Relaxed structures: VMo4

In VMo4, every V atom was replaced by Cr, Nb, Hf or Ta. Each began in the structure of VMo4, and the atoms and the lattice relaxed within its symmetry.

CrMo4 (R-3m), relaxed in PBEsol:
{"group": "R-3m", "cell": {"a": 4.353, "c": 13.316}, "sites": [["Cr", "3a", 0, 0, 0], ["Mo", "6c", 0, 0, 0.1996], ["Mo", "6c", 0, 0, 0.3988]]}

CrMo4 (R-3m), relaxed in HSE06:
{"group": "R-3m", "cell": {"a": 4.363, "c": 13.322}, "sites": [["Cr", "3a", 0, 0, 0], ["Mo", "6c", 0, 0, 0.199], ["Mo", "6c", 0, 0, 0.3983]]}

CrMo4 (R-3m), relaxed in HISS:
{"group": "R-3m", "cell": {"a": 4.357, "c": 13.292}, "sites": [["Cr", "3a", 0, 0, 0], ["Mo", "6c", 0, 0, 0.1987], ["Mo", "6c", 0, 0, 0.3982]]}

NbMo4 (R-3m), relaxed in r2SCAN:
{"group": "R-3m", "cell": {"a": 4.492, "c": 13.769}, "sites": [["Mo", "6c", 0, 0, 0.2016], ["Mo", "6c", 0, 0, 0.4012], ["Nb", "3a", 0, 0, 0]]}

NbMo4 (R-3m), relaxed in PBEsol:
{"group": "R-3m", "cell": {"a": 4.462, "c": 13.658}, "sites": [["Mo", "6c", 0, 0, 0.2014], ["Mo", "6c", 0, 0, 0.4011], ["Nb", "3a", 0, 0, 0]]}

NbMo4 (R-3m), relaxed in HSE06:
{"group": "R-3m", "cell": {"a": 4.474, "c": 13.669}, "sites": [["Mo", "6c", 0, 0, 0.202], ["Mo", "6c", 0, 0, 0.4014], ["Nb", "3a", 0, 0, 0]]}

NbMo4 (R-3m), relaxed in HISS:
{"group": "R-3m", "cell": {"a": 4.467, "c": 13.656}, "sites": [["Mo", "6c", 0, 0, 0.2024], ["Mo", "6c", 0, 0, 0.4015], ["Nb", "3a", 0, 0, 0]]}

HfMo4 (R-3m), relaxed in PBEsol:
{"group": "R-3m", "cell": {"a": 4.497, "c": 13.829}, "sites": [["Hf", "3a", 0, 0, 0], ["Mo", "6c", 0, 0, 0.2049], ["Mo", "6c", 0, 0, 0.404]]}

HfMo4 (R-3m), relaxed in HSE06:
{"group": "R-3m", "cell": {"a": 4.504, "c": 13.955}, "sites": [["Hf", "3a", 0, 0, 0], ["Mo", "6c", 0, 0, 0.2065], ["Mo", "6c", 0, 0, 0.4048]]}

HfMo4 (R-3m), relaxed in HISS:
{"group": "R-3m", "cell": {"a": 4.49, "c": 13.974}, "sites": [["Hf", "3a", 0, 0, 0], ["Mo", "6c", 0, 0, 0.207], ["Mo", "6c", 0, 0, 0.405]]}

TaMo4 (R-3m), relaxed in r2SCAN:
{"group": "R-3m", "cell": {"a": 4.494, "c": 13.758}, "sites": [["Mo", "6c", 0, 0, 0.2024], ["Mo", "6c", 0, 0, 0.4015], ["Ta", "3a", 0, 0, 0]]}

TaMo4 (R-3m), relaxed in HSE06:
{"group": "R-3m", "cell": {"a": 4.48, "c": 13.67}, "sites": [["Mo", "6c", 0, 0, 0.2028], ["Mo", "6c", 0, 0, 0.4018], ["Ta", "3a", 0, 0, 0]]}

TaMo4 (R-3m), relaxed in HISS:
{"group": "R-3m", "cell": {"a": 4.471, "c": 13.66}, "sites": [["Mo", "6c", 0, 0, 0.2032], ["Mo", "6c", 0, 0, 0.4019], ["Ta", "3a", 0, 0, 0]]}

NbMo4 (R-3m), held on the lattice of VMo4, relaxed in r2SCAN:
{"group": "R-3m", "cell": {"a": 4.405, "c": 13.506}, "sites": [["Mo", "6c", 0, 0, 0.2014], ["Mo", "6c", 0, 0, 0.4011], ["Nb", "3a", 0, 0, 0]]}

NbMo4 (R-3m), held on the lattice of VMo4, relaxed in PBEsol:
{"group": "R-3m", "cell": {"a": 4.377, "c": 13.407}, "sites": [["Mo", "6c", 0, 0, 0.2012], ["Mo", "6c", 0, 0, 0.401], ["Nb", "3a", 0, 0, 0]]}

NbMo4 (R-3m), held on the lattice of VMo4, relaxed in HSE06:
{"group": "R-3m", "cell": {"a": 4.384, "c": 13.42}, "sites": [["Mo", "6c", 0, 0, 0.2018], ["Mo", "6c", 0, 0, 0.4012], ["Nb", "3a", 0, 0, 0]]}

NbMo4 (R-3m), held on the lattice of VMo4, relaxed in HISS:
{"group": "R-3m", "cell": {"a": 4.375, "c": 13.39}, "sites": [["Mo", "6c", 0, 0, 0.2021], ["Mo", "6c", 0, 0, 0.4014], ["Nb", "3a", 0, 0, 0]]}
